Relaxed surfaces of Sb2La5Si2Os2O3Br (Amm2)

Miller indices refer to the conventional cell with roughly a = 4.2 Å, b = 4.2 Å, c = 76.0 Å. A slab's termination, or an adsorbate's site, needn't be the most stable one. Unless it was free, the lattice is the bulk crystal's, which may come from another functional.

A (001) slab (2 Br, 10 La, 6 O, 4 Os, 4 Sb and 4 Si atoms), relaxed in r2SCAN+rVV10 with the first 20 atoms held:
30
Lattice="4.1744 0 0 0 4.1929 0 0 0 51.4288" pbc="T T F"
Sb 2.087 2.096 13.859
La 0 0 16.029
O 2.087 0 17.216
O 0 2.096 17.212
La 2.087 2.096 18.338
Sb 0 0 20.653
La 2.087 2.096 22.132
Sb 0 2.096 24.619
La 2.087 0 26.092
Si 0 2.096 27.461
Os 0 0 28.577
Os 2.087 2.096 28.577
Si 2.087 0 29.727
La 0 2.096 31.103
Si 2.087 0 32.487
Os 0 0 33.645
Os 2.087 2.096 33.636
Si 0 2.096 34.766
La 2.087 0 36.092
Sb 0 2.096 37.662
Br 0 0 7.735
La 2.087 2.096 9.305
O 2.087 0 10.475
O 0 2.096 10.478
La 0 0 11.63
La 2.087 0 39.812
O 0 0 40.971
O 2.087 2.096 40.968
La 0 2.096 42.144
Br 2.087 0 43.713

A (115) slab (8 Br, 40 La, 24 O, 16 Os, 16 Sb and 16 Si atoms), relaxed in r2SCAN+rVV10 with the first 58 atoms held:
120
Lattice="5.9166 0 0 -1.5119 38.4985 0 0 0 29.6345" pbc="T T F"
Sb 0 33.247 12.104
Br 0.013 18.129 12.159
Si 2.984 3.937 12.396
La 2.958 34.698 12.388
Br 2.971 20.084 12.542
La 0.026 5.288 12.66
La 0.013 21.575 12.834
Si 2.984 6.645 12.926
O 1.486 29.585 12.895
O 4.444 29.589 12.895
O 1.499 15.26 13.105
O 4.457 15.263 13.106
La 2.971 23.864 13.282
Si 0.026 8.882 13.364
Os 1.512 2.524 13.626
Os 4.47 2.525 13.626
La 2.984 10.184 13.619
Sb 0.013 26.01 13.702
Sb 0.026 11.724 13.92
La 2.971 28.141 14.119
La 2.984 13.859 14.338
Sb 1.486 36.854 14.318
O 1.499 22.423 14.507
O 4.457 22.426 14.508
Os 1.512 7.498 14.6
Os 4.47 7.489 14.598
La 0.013 30.406 14.563
La -1.473 38.3 14.601
La 0.026 16.156 14.788
Si 2.998 1.145 14.864
Sb 2.971 32.678 15.007
Br 2.984 17.56 15.062
Si 0.039 3.369 15.299
La 0.013 34.129 15.291
Br 0.026 19.516 15.445
La 2.998 4.719 15.563
La 2.984 21.007 15.737
Si 0.039 6.077 15.829
O 1.499 29.021 15.799
O 4.457 29.017 15.798
O 1.512 14.694 16.009
O 4.47 14.692 16.008
La 0.026 23.296 16.185
Si 2.998 8.314 16.267
Os 1.525 1.956 16.53
Os 4.483 1.956 16.53
La 0.039 9.615 16.522
Sb 2.984 25.442 16.605
Sb 2.998 11.156 16.823
La 0.026 27.572 17.022
La 0.039 13.291 17.241
Sb 4.457 36.286 17.221
O 1.512 21.857 17.411
O 4.47 21.855 17.41
Os 1.525 6.921 17.502
Os 4.483 6.929 17.503
La 2.984 29.838 17.466
La 1.499 37.732 17.504
Os 1.457 3.769 7.954
Os 4.451 3.754 7.958
Sb 1.416 38.268 8.254
La -0.029 1.274 8.488
Os 1.5 8.547 8.917
Os 4.45 8.55 8.917
Si 2.936 2.307 8.997
La -0.042 31.737 9.216
Sb 2.94 33.962 9.194
La 2.968 5.98 9.31
La -0.02 35.555 9.44
Si 0.002 4.63 9.552
Si 0.014 7.143 10.056
O 1.331 30.324 10.098
O 4.513 30.295 10.062
La 0.016 10.552 10.329
Si 2.975 9.501 10.458
O 1.752 15.705 10.511
Os 4.431 3.136 10.698
Os 1.501 3.153 10.707
La -0.065 24.377 10.728
Sb 2.989 12.196 10.761
Sb 2.316 26.484 11.323
La -0.013 28.806 11.259
Sb 4.388 37.535 11.332
La 0.3 14.387 11.427
La 2.969 0.441 11.632
La 2.94 30.983 11.621
Os 1.515 8.058 11.697
Os 4.445 8.066 11.7
O 1.314 23.064 11.677
O 4.501 23.062 11.719
Si 0.02 1.759 11.925
La 2.879 16.797 11.965
Si 0.047 0.555 17.646
La 2.949 15.587 17.658
Si 3.006 3.021 18.04
Br -0.008 17.007 17.993
Sb 0.145 32.232 18.032
La 3.18 33.534 18.007
Br 2.951 18.827 18.246
La 0.046 4.16 18.43
Si 3.007 5.358 18.485
O 1.567 28.37 18.576
O 4.303 28.352 18.607
La 0.005 20.455 18.653
O 4.432 14.169 18.801
Si 0.047 7.839 19.026
O 1.484 14.069 19.029
La 2.974 22.666 19.042
Sb -0.464 24.915 19.12
La 2.999 8.862 19.344
La 2.92 27.004 19.536
Sb 0.048 10.24 20.094
La 3.211 12.703 20.069
O 1.582 21.101 20.23
O 4.304 21.073 20.201
La -0.119 15.12 20.528
Br 2.868 16.334 20.984
La 2.936 19.699 21.123
O 4.704 13.525 21.407
Br -0.051 18.352 21.6

A (011) slab (6 Br, 30 La, 18 O, 12 Os, 12 Sb and 12 Si atoms), relaxed in r2SCAN+rVV10 with the first 33 atoms held:
90
Lattice="4.1744 0 0 0 37.8396 0 0 0 27.992" pbc="T T F"
La 2.087 26.671 11.799
La 2.087 22.931 12.006
O 0 21.792 12.07
Br 2.087 19.166 12.215
La 2.087 15.659 12.41
O 0 14.505 12.474
Sb 2.087 11.147 12.66
O 0 7.799 12.846
La 2.087 6.674 12.909
La 2.087 2.886 13.119
Sb 0 0.403 13.257
Si 0 35.405 13.414
Os 2.087 34.29 13.476
La 0 31.768 13.616
Si 0 28.111 13.819
Os 2.087 29.239 13.756
Sb 0 25.219 13.979
La 0 20.711 14.229
O 2.087 21.911 14.163
Br 0 17.292 14.419
La 0 13.447 14.632
O 2.087 14.623 14.567
O 2.087 7.911 14.94
La 0 9.095 14.874
Sb 0 4.479 15.13
La 2.087 36.888 15.431
Si 2.087 33.258 15.633
Os 0 34.407 15.569
Os 0 29.347 15.85
Si 2.087 30.503 15.786
La 2.087 26.903 15.985
La 2.087 23.164 16.193
O 0 22.025 16.256
Br 2.087 18.962 7.867
O 0 21.996 8.097
La 2.087 22.986 8.128
O 0 14.825 8.264
La 2.087 15.81 8.387
O 0 7.187 8.79
Sb 0 37.568 8.754
La 2.087 6.234 8.953
Si 0 34.809 9.059
La 2.087 1.977 9.21
La 0 31.443 9.226
Os 2.087 33.774 9.369
Sb 0 25.205 9.629
Si 0 27.983 9.555
Os 2.087 29.104 9.645
Sb 2.087 11.031 9.768
La 0 20.523 9.923
O 2.087 21.711 9.995
La 0 13.455 10.314
O 2.087 14.628 10.321
Br 0 17.215 10.359
La 0 8.731 10.655
Sb 0 4.076 10.797
O 2.087 7.503 10.774
La 2.087 36.435 11.106
Os 0 34.084 11.384
Si 2.087 32.909 11.527
Si 2.087 30.32 11.644
Os 0 29.138 11.669
Br 2.087 19.343 16.277
O 0 14.853 16.594
La 2.087 16.03 16.598
La 2.087 2.553 17.012
O 0 8.063 16.978
Sb 2.087 11.429 16.951
La 2.087 6.899 17.099
Os 2.087 34.381 17.707
Si 0 35.486 17.663
La 0 31.941 17.852
Sb 0 0.294 17.976
Si 0 28.338 17.978
Os 2.087 29.472 17.953
Sb 0 4.546 18.12
La 0 20.861 18.212
O 2.087 21.828 18.252
Sb 0 25.6 18.358
La 0 13.76 18.513
O 2.087 14.713 18.543
Br 0 17.684 18.719
La 0 9.357 18.773
O 2.087 8.377 18.973
Os 0 34.33 19.73
La 2.087 36.383 19.939
Os 0 29.588 19.988
Si 2.087 33.255 19.973
Si 2.087 30.713 20.07
La 2.087 27.428 20.158

A (102) slab (6 Br, 30 La, 18 O, 12 Os, 12 Sb and 12 Si atoms), relaxed in r2SCAN+rVV10 with the first 30 atoms held:
90
Lattice="4.1929 0 0 2.0965 38.0113 0 0 0 27.7095" pbc="T T F"
La 2.096 14.5 12.001
Sb 4.193 33.214 11.969
O 4.193 15.631 12.126
Br 2.096 18.249 12.416
Sb 2.096 37.156 12.405
Si 4.193 1.97 12.717
Os 2.096 3.078 12.839
La 2.096 21.74 12.801
O 4.193 22.886 12.928
La 4.193 5.59 13.117
Sb 2.096 26.232 13.298
Os 2.096 8.116 13.396
Si 4.193 9.23 13.519
O 4.193 29.568 13.666
Sb 4.193 12.109 13.837
La 2.096 30.684 13.789
O 2.096 15.405 14.201
La 2.096 34.455 14.206
La 4.193 16.597 14.333
La 2.096 0.38 14.641
Br 4.193 20 14.709
Os 4.193 2.85 14.914
Si 2.096 3.993 15.04
O 2.096 22.66 15.003
La 4.193 23.828 15.132
Si 2.096 6.735 15.343
Os 4.193 7.878 15.47
La 4.193 28.16 15.611
La 2.096 10.319 15.739
O 2.096 29.335 15.74
Sb 4.193 0.111 7.938
La 2.096 14.646 8.117
Br 2.096 18.656 8.076
O 4.193 15.627 8.155
Si 4.193 2.706 8.457
O 4.193 22.743 8.688
Os 2.096 3.764 8.769
La 4.193 6.065 8.763
La 2.096 21.759 8.758
Sb 4.193 33.372 8.992
Si 4.193 9.499 9.202
Os 2.096 8.41 9.281
Sb 4.193 12.305 9.411
O 4.193 29.903 9.605
La 2.096 30.865 9.617
La 2.096 35.417 9.867
La 4.193 17 10.049
O 2.096 15.814 10.056
La 2.096 1.018 10.406
Sb 2.096 26.432 10.409
Br 4.193 20.275 10.668
Os 4.193 3.398 10.78
O 2.096 22.838 10.754
La 4.193 23.998 10.792
Si 2.096 4.545 10.961
Si 2.096 7.128 11.231
Os 4.193 8.287 11.306
La 2.096 10.687 11.43
La 4.193 28.616 11.526
O 2.096 29.862 11.668
La 2.096 14.04 16.218
Sb 4.193 32.763 16.241
O 4.193 15.179 16.291
Br 2.096 17.867 16.457
Sb 2.096 36.856 16.757
Si 4.193 1.594 16.891
Os 2.096 2.68 17.018
La 2.096 21.172 16.969
O 4.193 22.352 17.02
La 4.193 5.13 17.338
Os 2.096 7.623 17.562
Sb 2.096 25.824 17.608
Si 4.193 8.742 17.655
O 4.193 29.253 17.752
La 2.096 30.321 17.827
Sb 4.193 11.462 18.196
La 2.096 34.264 18.202
O 2.096 15.288 18.299
La 4.193 16.261 18.296
Os 4.193 2.549 19.026
Br 4.193 19.405 18.981
O 2.096 22.422 18.956
La 4.193 23.376 18.982
La 2.096 0.498 19.126
Si 2.096 3.622 19.35
La 4.193 27.81 19.458
Si 2.096 6.24 19.591
Os 4.193 7.366 19.582
O 2.096 28.843 19.678
La 2.096 9.522 19.877

A (015) slab (6 Br, 30 La, 18 O, 12 Os, 12 Sb and 12 Si atoms), relaxed in r2SCAN+rVV10 with the first 43 atoms held:
90
Lattice="4.1744 0 0 0 39.2086 0 0 0 30.0844" pbc="T T F"
Br 0 23.414 12.266
La 0 38.506 12.43
La 2.087 29.529 12.745
O 0 13.804 12.757
O 2.087 20.838 12.981
La 2.087 4.686 13.111
La 2.087 12.718 13.058
O 0 28.43 13.05
Os 2.087 36.065 13.108
La 0 19.703 13.296
Si 0 34.976 13.41
Os 0 2.292 13.775
Br 2.087 25.895 13.753
Si 2.087 1.183 14.083
La 2.087 9.063 14.072
Sb 0 32.185 14.184
La 0 15.504 14.461
Sb 0 6.666 14.737
La 2.087 22.51 14.692
O 2.087 14.36 14.778
Si 2.087 37.733 14.82
O 0 21.396 15.001
O 2.087 28.993 15.07
Os 0 36.617 15.13
La 0 27.834 15.391
Si 0 3.928 15.497
Sb 0 11.048 15.697
Os 2.087 2.852 15.795
La 2.087 34.259 15.784
Sb 2.087 18.156 15.901
Br 0 24.535 16.306
La 0 0.418 16.471
O 0 14.925 16.797
La 2.087 30.65 16.785
O 2.087 21.959 17.021
La 2.087 13.839 17.098
O 0 29.551 17.09
Os 2.087 37.186 17.148
La 2.087 5.807 17.151
La 0 20.824 17.336
Si 0 36.097 17.45
Os 0 3.413 17.815
Br 2.087 27.016 17.794
O 0 12.511 8.9
Sb 2.087 16.445 8.908
La 2.087 2.909 9.02
O 2.087 20.154 9.021
La 2.087 11.619 9.209
La 0 19.04 9.221
Br 2.087 24.86 9.689
Os 0 1.007 9.827
Si 2.087 39.11 9.989
Sb 0 5.272 10.333
La 2.087 7.662 10.378
La 0 14.377 10.429
La 2.087 21.626 10.737
Si 2.087 36.63 10.667
O 2.087 13.185 10.792
O 0 20.498 10.989
O 2.087 27.887 11.142
Os 0 35.608 11.15
La 0 26.755 11.352
La 2.087 33.608 11.405
Si 0 2.716 11.456
Sb 0 9.878 11.58
Sb 2.087 17.112 11.673
Os 2.087 1.666 11.751
La 2.087 9.481 18.05
Si 2.087 2.24 18.086
La 0 16.582 18.248
Sb 0 33.273 18.298
Sb 0 11.727 18.572
O 2.087 15.684 18.636
La 2.087 23.637 18.696
Si 2.087 38.927 18.788
O 0 22.498 18.927
O 2.087 30.011 19.138
Os 0 37.813 19.133
Sb 0 7.382 19.265
La 0 28.936 19.399
Si 0 4.841 19.746
Os 2.087 3.749 19.845
La 2.087 35.526 19.888
Br 0 25.601 20.355
La 0 1.575 20.669
La 2.087 31.745 20.696
O 0 30.684 20.945
Os 2.087 38.437 21.075
Si 0 37.423 21.534
Sb 0 34.936 22.455

A (015) slab (10 Br, 50 La, 30 O, 20 Os, 20 Sb and 20 Si atoms), relaxed in r2SCAN+rVV10 with the first 43 atoms held:
150
Lattice="4.1744 0 0 0 39.2086 0 0 0 38.165" pbc="T T F"
Br 0 24.535 16.306
La 0 0.418 16.471
O 0 14.925 16.797
La 2.087 30.65 16.785
O 2.087 21.959 17.021
La 2.087 13.839 17.098
O 0 29.551 17.09
Os 2.087 37.186 17.148
La 2.087 5.807 17.151
La 0 20.824 17.336
Si 0 36.097 17.45
Os 0 3.413 17.815
Br 2.087 27.016 17.794
Si 2.087 2.304 18.123
La 2.087 10.184 18.112
Sb 0 33.306 18.224
La 0 16.625 18.501
La 2.087 23.631 18.733
Sb 0 7.787 18.777
O 2.087 15.481 18.818
Si 2.087 38.854 18.861
O 0 22.517 19.042
O 2.087 30.114 19.11
Os 0 37.738 19.17
La 0 28.955 19.431
Si 0 5.048 19.537
Sb 0 12.169 19.737
Os 2.087 3.973 19.836
La 2.087 35.38 19.825
Sb 2.087 19.277 19.941
Br 0 25.656 20.347
La 0 1.539 20.511
O 0 16.046 20.837
La 2.087 31.771 20.826
La 2.087 14.96 21.138
O 2.087 23.08 21.061
O 0 30.672 21.131
La 2.087 6.928 21.191
Os 2.087 38.307 21.188
La 0 21.945 21.376
Si 0 37.218 21.49
Br 2.087 28.137 21.834
Os 0 4.534 21.856
Sb 2.087 16.457 8.922
La 2.087 2.735 8.97
O 0 12.487 9.079
O 2.087 20.217 9.112
La 0 19.103 9.312
La 2.087 11.621 9.444
Br 2.087 24.904 9.711
Os 0 0.832 9.775
Si 2.087 38.957 9.873
Sb 0 5.07 10.201
La 0 14.426 10.562
Si 2.087 36.561 10.563
La 2.087 21.742 10.796
O 2.087 13.214 10.956
O 0 20.637 11.037
Os 0 35.595 11.078
La 2.087 7.301 11.226
O 2.087 27.902 11.196
La 2.087 33.598 11.341
Si 0 2.518 11.398
La 0 26.769 11.404
Sb 0 9.784 11.583
Os 2.087 1.471 11.729
Sb 2.087 17.169 11.676
Br 0 23.619 12.417
La 0 38.379 12.359
La 2.087 29.512 12.841
O 0 13.853 12.903
La 2.087 4.376 13.032
O 2.087 20.951 13.03
O 0 28.45 13.117
Os 2.087 36.072 13.061
La 2.087 12.797 13.261
La 0 19.79 13.318
Si 0 34.992 13.35
Os 0 2.175 13.741
Br 2.087 25.965 13.836
Sb 0 32.218 13.763
Si 2.087 1.057 14.103
La 2.087 9.132 14.204
Sb 0 6.65 14.336
La 0 15.653 14.514
La 2.087 22.563 14.745
O 2.087 14.469 14.831
Si 2.087 37.714 14.826
O 0 21.444 15.019
O 2.087 28.997 15.116
Os 0 36.568 15.12
La 0 27.806 15.44
Si 0 3.841 15.472
Sb 0 11.103 15.714
La 2.087 34.257 15.701
Os 2.087 2.8 15.764
Sb 2.087 18.183 15.791
La 2.087 11.147 22.121
Si 2.087 3.413 22.158
Sb 0 34.407 22.285
La 0 17.82 22.404
La 2.087 24.822 22.69
O 2.087 16.629 22.775
Si 2.087 0.741 22.909
O 0 23.735 23.037
O 2.087 31.236 23.139
Sb 0 8.895 23.167
Os 0 38.832 23.223
La 0 30.075 23.449
Si 0 6.094 23.665
Sb 0 13.167 23.747
Os 2.087 5.029 23.914
La 2.087 36.519 23.892
Sb 2.087 20.594 24.26
Br 0 26.84 24.325
La 0 2.608 24.514
O 0 17.158 24.722
La 2.087 32.91 24.797
La 2.087 16.039 25.071
O 2.087 24.34 25.058
O 0 31.803 25.141
Os 2.087 0.199 25.244
La 0 23.232 25.306
La 2.087 7.759 25.571
Si 0 38.349 25.564
Br 2.087 29.25 25.788
Os 0 5.449 25.993
La 2.087 11.453 26.066
Si 2.087 4.334 26.197
La 0 18.753 26.28
Sb 0 35.58 26.417
Sb 0 13.791 26.545
O 2.087 17.795 26.632
La 2.087 25.989 26.738
Si 2.087 1.919 26.879
O 0 24.916 26.973
Os 0 0.834 27.249
O 2.087 32.261 27.165
La 0 31.152 27.422
Sb 0 9.466 27.568
Os 2.087 5.779 28.017
Si 0 6.869 28.023
La 2.087 37.789 28.029
Br 0 28.061 28.457
La 2.087 33.946 28.732
La 0 3.747 28.93
O 0 32.918 28.982
Os 2.087 1.495 29.174
Si 0 0.505 29.675
Sb 0 37.275 30.632

A (111) slab (8 Br, 40 La, 24 O, 16 Os, 16 Sb and 16 Si atoms), relaxed in r2SCAN+rVV10 with the first 49 atoms held:
120
Lattice="5.9166 0 0 -1.4857 37.8104 0 0 0 28.0125" pbc="T T F"
Si 2.984 4.935 11.814
La 0.026 6.31 11.868
Si 2.984 7.692 11.922
Si 0.026 9.97 12.011
La 2.984 11.295 12.063
Sb 0.026 12.864 12.124
La 2.984 15.037 12.209
La 0.026 17.375 12.301
Br 2.984 18.806 12.357
Br 0.026 20.797 12.435
La 2.984 22.315 12.494
La 0.026 24.645 12.586
Sb 2.984 26.831 12.671
La 0.026 29 12.756
La 2.984 31.307 12.846
Sb 0.026 33.62 12.937
La 2.984 35.098 12.995
Os 1.512 3.727 13.247
Os 4.47 3.728 13.247
Os 1.512 8.791 13.445
Os 4.47 8.783 13.445
O 1.512 16.119 13.732
O 4.47 16.116 13.732
O 1.512 23.412 14.018
O 4.47 23.41 14.017
O 1.512 30.123 14.28
O 4.47 30.128 14.28
La 0.039 1.187 14.628
Sb 1.512 37.525 14.57
Si 2.998 2.555 14.681
Si 0.039 4.819 14.77
La 2.998 6.194 14.824
Si 0.039 7.576 14.878
Si 2.998 9.854 14.967
La 0.039 11.179 15.019
Sb 2.998 12.748 15.08
La 0.039 14.921 15.165
La 2.998 17.26 15.257
Br 0.039 18.69 15.313
Br 2.998 20.681 15.391
La 0.039 22.199 15.45
La 2.998 24.53 15.542
Sb 0.039 26.715 15.627
La 2.998 28.884 15.712
La 0.039 31.191 15.802
Sb 2.998 33.504 15.893
La 0.039 34.982 15.951
Os 1.525 3.612 16.203
Os 4.483 3.611 16.203
Sb 2.925 0.187 8.247
O 1.742 16.208 8.206
O 4.797 23.531 8.405
La -0.035 1.564 8.701
Sb 2.984 12.764 8.742
O 1.198 30.277 8.725
Si 2.925 2.675 8.915
La 2.972 6.434 8.912
Si 0.003 5.23 9.012
Si 0.016 7.608 9.124
La 0.014 11.228 9.132
Si 2.978 10.171 9.193
Br -0.1 18.841 9.23
La 0.246 15.097 9.312
Br 2.869 20.924 9.262
La 2.848 17.549 9.416
La 3.215 24.491 9.541
La -0.053 22.178 9.64
La 2.717 29.236 9.852
Sb 2.981 33.806 9.937
La 0.087 31.591 10.006
La -0.005 35.387 10.021
Os 1.481 3.874 10.227
Os 4.443 3.851 10.206
Os 1.496 8.906 10.42
Os 4.468 8.914 10.422
Sb -0.909 26.922 10.381
O 4.45 16.209 10.647
O 1.476 16.254 10.887
O 1.503 23.464 10.943
O 4.455 23.394 11.124
O 4.384 30.316 11.192
O 1.436 30.284 11.433
Sb 4.415 37.685 11.517
La 2.964 1.311 11.699
Si 0.018 2.704 11.7
Os 1.511 8.661 16.395
Os 4.488 8.666 16.396
O 4.445 16.026 16.558
O 1.507 15.965 16.786
O 1.513 23.168 16.897
O 4.478 23.225 17.08
O 4.409 30.059 17.137
O 1.442 30.059 17.37
Si 0.049 2.457 17.667
Si 3.006 4.792 17.675
Si 3.002 7.378 17.781
Sb -1.384 37.506 17.778
La 3.017 1.342 17.874
Si 0.045 9.775 17.926
Sb 2.069 26.616 17.915
La 3.21 14.655 17.994
La 0.044 6.043 18.181
La -0.122 17.149 18.163
Sb 0.059 12.467 18.253
La 2.927 21.824 18.281
La 3.002 10.724 18.372
Br 2.871 18.499 18.404
Br -0.072 20.575 18.559
La 0.278 24.118 18.572
La -0.227 28.854 18.604
La 3.052 31.193 18.689
La 3.173 34.893 18.728
Sb 0.101 33.409 18.918
Os 1.549 3.585 19.038
Os 4.461 3.575 19.04
Os 1.495 8.464 19.207
Os 4.509 8.465 19.207
O 4.65 15.737 19.225
O 1.872 23.088 19.62
O 4.176 29.787 19.839

A (117) slab (8 Br, 40 La, 24 O, 16 Os, 16 Sb and 16 Si atoms), relaxed in r2SCAN+rVV10 with the first 54 atoms held:
120
Lattice="5.9166 0 0 1.4333 39.1745 0 0 0 29.1898" pbc="T T F"
Os 1.512 1.922 12.189
Os 4.47 1.923 12.189
La 2.958 30.44 12.336
Si 5.943 8.282 12.398
Br 2.971 19.514 12.409
O 1.499 14.661 12.613
O 4.457 14.664 12.614
Sb 4.431 36.889 12.569
La 2.984 9.561 12.749
La 5.93 20.98 12.811
Sb 5.917 32.673 12.948
La 1.473 38.309 12.959
Sb 5.943 11.075 13.164
Si 2.998 0.455 13.321
La 2.958 34.099 13.339
La 2.971 23.229 13.427
Os 1.512 6.81 13.528
Os 4.47 6.802 13.526
O 1.486 28.963 13.465
O 4.444 28.967 13.466
La 2.984 13.173 13.738
Si 5.956 2.641 13.919
Sb 5.93 25.338 14.005
La 2.998 3.968 14.283
La 5.943 15.43 14.357
O 1.499 21.701 14.542
O 4.457 21.704 14.543
Si 5.956 5.302 14.649
La 2.971 27.432 14.579
Br 2.984 16.81 14.735
Os 1.525 1.141 15.042
Os 4.483 1.14 15.042
La 5.93 29.658 15.189
Si 2.998 7.5 15.251
Br 5.943 18.732 15.262
Sb 1.486 36.107 15.422
O 1.512 13.882 15.467
O 4.47 13.88 15.466
La 5.956 8.779 15.602
La 2.984 20.198 15.664
Sb 2.971 31.891 15.801
La 4.444 37.527 15.812
Sb 2.998 10.293 16.017
La 5.93 33.317 16.192
Si 1.486 38.848 16.174
La 5.943 22.447 16.28
O 1.499 28.185 16.319
O 4.457 28.181 16.318
Os 1.525 6.02 16.379
Os 4.483 6.028 16.381
La 5.956 12.391 16.592
Si 3.011 1.859 16.773
Sb 2.984 24.556 16.858
La 5.969 3.186 17.136
Os 1.506 8.206 7.908
Os 4.465 8.207 7.908
Si 5.94 4.236 8.319
La 2.985 5.715 8.348
Si 5.944 6.727 8.977
Os 1.612 2.877 9.416
Os 4.341 2.886 9.411
La 5.943 10.113 9.36
Si 2.985 9.015 9.524
Sb 1.419 37.932 9.538
La 2.944 0.069 9.989
La 5.891 31.37 9.968
Sb 2.984 12.108 10.115
Sb 2.961 33.578 10.107
Si 5.923 1.346 10.383
La 5.932 35.146 10.434
Os 1.511 7.575 10.684
Os 4.462 7.576 10.684
Br 5.936 16.887 10.684
O 1.346 29.899 10.748
O 4.523 29.872 10.706
La 5.835 23.929 10.933
La 5.94 13.463 11.138
Si 2.985 3.531 11.204
La 5.946 4.736 11.431
Sb 2.292 25.975 11.664
Si 2.987 6.074 11.806
La 2.98 16.213 11.815
O 1.304 22.526 11.759
O 4.491 22.509 11.806
La 5.912 28.301 11.771
Si 3.009 4.461 17.292
La 2.991 14.5 17.375
O 1.453 20.903 17.362
O 4.429 20.874 17.352
La 5.862 26.753 17.513
Br 5.924 16.057 17.579
Os 1.516 0.317 17.849
Os 4.508 0.314 17.848
Br 2.947 17.901 17.909
Si 5.965 6.847 17.965
La 2.91 28.974 17.971
O 1.518 13.007 18.201
O 4.475 12.999 18.21
La 3.005 7.904 18.375
La 5.899 19.316 18.543
Sb 4.497 35.47 18.683
La 1.502 36.957 18.676
Sb 6.036 31.27 18.761
La 3.161 32.64 18.873
Si 4.449 38.196 19.049
La 2.944 21.479 19.078
Sb 5.108 23.955 19.122
O 1.494 27.458 19.074
O 4.225 27.46 19.118
Sb 5.966 8.981 19.319
La 2.98 11.55 19.751
La 2.855 26.076 19.969
O 1.564 19.915 20.109
O 4.292 19.904 20.082
La 5.928 13.666 20.255
Br 2.944 15.357 20.441
La 2.93 18.379 20.921
O 1.404 12.219 20.955
O 4.427 12.366 21.018
Br 5.892 17.291 21.436

A (104) slab (6 Br, 30 La, 18 O, 12 Os, 12 Sb and 12 Si atoms), relaxed in r2SCAN+rVV10 with the first 32 atoms held:
90
Lattice="4.1929 0 0 2.0965 38.6929 0 0 0 27.6935" pbc="T T F"
Os 2.096 0.322 11.721
O 2.096 20.459 11.896
La 2.096 11.768 12.113
La 4.193 21.607 12.15
La 4.193 2.789 12.267
O 4.193 12.879 12.359
La 2.096 32.272 12.369
Os 2.096 5.271 12.815
Br 2.096 15.45 12.927
Si 4.193 6.366 13.057
La 4.193 25.862 13.09
La 4.193 36.139 13.223
O 2.096 27.017 13.345
Sb 4.193 9.193 13.682
La 2.096 18.88 13.685
Os 2.096 38.565 13.76
O 4.193 20.006 13.934
Si 2.096 0.995 14.008
Sb 4.193 30.377 14.088
O 2.096 12.431 14.397
Si 2.096 3.69 14.603
La 4.193 13.603 14.656
Sb 2.096 23.293 14.66
Os 4.193 4.812 14.851
Sb 2.096 34.25 14.943
La 2.096 7.21 15.381
Br 4.193 16.946 15.395
O 4.193 26.571 15.384
La 2.096 27.666 15.626
Si 2.096 37.025 15.557
Os 4.193 38.114 15.797
O 2.096 19.558 15.972
O 2.096 21.195 8.007
La 4.193 3.967 8.241
La 2.096 12.384 8.276
La 4.193 22.214 8.319
O 4.193 13.347 8.421
Br 2.096 16.411 8.727
La 2.096 32.955 8.66
Os 2.096 6.077 8.773
Si 4.193 7.179 8.823
La 4.193 37.652 9.041
Sb 4.193 9.891 9.292
La 4.193 26.722 9.275
O 2.096 27.658 9.398
La 2.096 19.548 9.723
Os 4.193 0.931 9.768
Si 2.096 1.985 9.85
O 4.193 20.646 9.879
Sb 4.193 31.137 9.97
O 2.096 13.307 10.329
Sb 2.096 24.109 10.303
La 4.193 14.505 10.463
Si 2.096 4.55 10.554
Sb 2.096 35.286 10.625
Os 4.193 5.673 10.765
La 2.096 8.086 11.189
Br 4.193 17.784 11.381
O 4.193 27.48 11.364
Si 2.096 37.97 11.471
La 2.096 28.614 11.593
La 4.193 20.632 16.249
La 2.096 10.896 16.298
La 4.193 1.848 16.408
O 4.193 11.996 16.459
La 2.096 31.456 16.646
Os 2.096 4.32 16.891
Br 2.096 14.651 16.881
Si 4.193 5.42 17.121
La 4.193 35.253 17.41
Sb 2.096 22.801 17.483
La 4.193 25.294 17.454
O 2.096 26.399 17.557
La 2.096 17.98 17.734
Os 2.096 37.629 17.85
O 4.193 18.94 17.924
Sb 4.193 8.042 17.966
Sb 4.193 29.551 17.95
Si 2.096 0.084 18.113
O 2.096 11.906 18.466
La 4.193 12.905 18.578
Si 2.096 2.695 18.766
Os 4.193 3.793 18.843
La 2.096 5.913 19.418
Sb 2.096 33.473 19.389
La 2.096 27.468 19.529
Br 4.193 15.839 19.591
O 4.193 26.443 19.56
Si 2.096 36.061 19.685
Os 4.193 37.138 19.751
